Relaxed point defects in MoGe2 (Pnma)

Each is one defect in a periodic cell, named by the atoms that it adds and removes. Nearby atoms may have rearranged, and its site needn't be the most stable one. Unless it was free, the lattice is the bulk crystal's, which may come from another functional.

Ni in place of one Mo atom (Ge32Mo15Ni), relaxed in r2SCAN:
48
Lattice="-6.3488 -6.9235 0 6.3488 -6.9235 0 6.3488 0 8.5751" pbc="T T T"
Ge -2.326 -9.527 0.361
Ge 4.023 -9.513 0.361
Ge -2.313 -6.058 0.379
Ge 4.049 -6.058 0.363
Ge -0.41 -7.786 1.128
Ge -0.41 -4.33 1.128
Ge -0.393 -11.246 1.155
Ge 5.956 -7.794 1.155
Ni 1.726 -12.982 1.433
Mo 1.578 -9.489 1.463
Mo 1.586 -6.058 1.452
Mo 1.578 -2.627 1.463
Mo -1.588 -9.524 2.838
Mo 4.761 -9.516 2.838
Mo -1.563 -6.058 2.849
Mo 4.749 -6.058 2.837
Ge 2.774 -11.26 3.123
Ge 2.774 -0.856 3.123
Ge 2.763 -7.786 3.164
Ge 2.763 -4.33 3.164
Ge 0.858 -9.523 3.94
Ge 0.865 -6.058 3.936
Ge 7.211 -6.058 3.851
Ge 0.858 -2.593 3.94
Ge 5.497 -11.244 4.647
Ge -0.852 -7.796 4.647
Ge 5.488 -7.772 4.643
Ge 5.488 -4.344 4.643
Ge 3.585 -12.982 5.396
Ge 3.573 -9.532 5.422
Ge 3.574 -6.058 5.422
Ge 3.573 -2.584 5.422
Mo 7.935 -7.764 5.727
Mo 7.935 -4.352 5.727
Mo 1.594 -7.788 5.769
Mo 1.594 -4.329 5.769
Mo 4.786 -11.255 7.134
Mo 4.727 -7.774 7.13
Mo 4.727 -4.342 7.13
Mo 4.786 -0.861 7.134
Ge 0.363 -6.058 7.285
Ge 6.749 -9.482 7.448
Ge 6.741 -6.058 7.443
Ge 6.749 -2.635 7.448
Ge 8.671 -7.779 8.209
Ge 8.671 -4.337 8.209
Ge 2.274 -7.77 8.275
Ge 2.274 -4.346 8.275

Ni in place of one Ge atom (Ge31Mo16Ni, net moment 2.1 μB), relaxed in r2SCAN:
48
Lattice="-6.3488 -6.9235 0 6.3488 -6.9235 0 6.3488 0 8.5751" pbc="T T T"
Ge -2.326 -6.058 0.343
Ge 4.027 -6.058 0.345
Ge -2.317 -9.521 0.351
Ge 4.032 -9.519 0.351
Ge -0.423 -7.787 1.121
Ge -0.423 -4.329 1.121
Ge -0.409 -11.267 1.158
Ge 5.94 -7.773 1.158
Mo 1.582 -12.982 1.436
Mo 1.578 -9.516 1.471
Mo 1.581 -6.058 1.476
Mo 1.578 -2.601 1.471
Mo -1.597 -9.519 2.821
Mo 4.752 -9.52 2.821
Mo -1.597 -6.058 2.815
Mo 4.747 -6.058 2.806
Ge 2.687 -11.285 3.173
Ge 2.767 -7.789 3.169
Ge 2.767 -4.327 3.169
Ge 2.687 -0.831 3.173
Ge 0.836 -9.507 3.941
Ge 0.844 -6.058 3.94
Ge 0.836 -2.609 3.941
Ni 7.344 -6.058 3.981
Ge 5.467 -11.257 4.636
Ge -0.881 -7.783 4.636
Ge 5.624 -7.663 4.604
Ge 5.624 -4.453 4.604
Ge 3.506 -12.982 5.39
Ge 3.618 -9.473 5.382
Ge 3.597 -6.058 5.402
Ge 3.618 -2.643 5.382
Mo 7.947 -7.852 5.796
Mo 1.581 -7.779 5.755
Mo 1.581 -4.337 5.755
Mo 7.947 -4.264 5.796
Mo 4.742 -11.251 7.1
Mo 4.766 -7.786 7.1
Mo 4.766 -4.33 7.1
Mo 4.742 -0.865 7.1
Ge 6.766 -6.058 7.421
Ge 6.752 -9.533 7.458
Ge 0.402 -6.058 7.464
Ge 6.752 -2.583 7.458
Ge 2.32 -7.794 8.218
Ge 8.663 -7.791 8.239
Ge 2.32 -4.322 8.218
Ge 8.663 -4.325 8.239
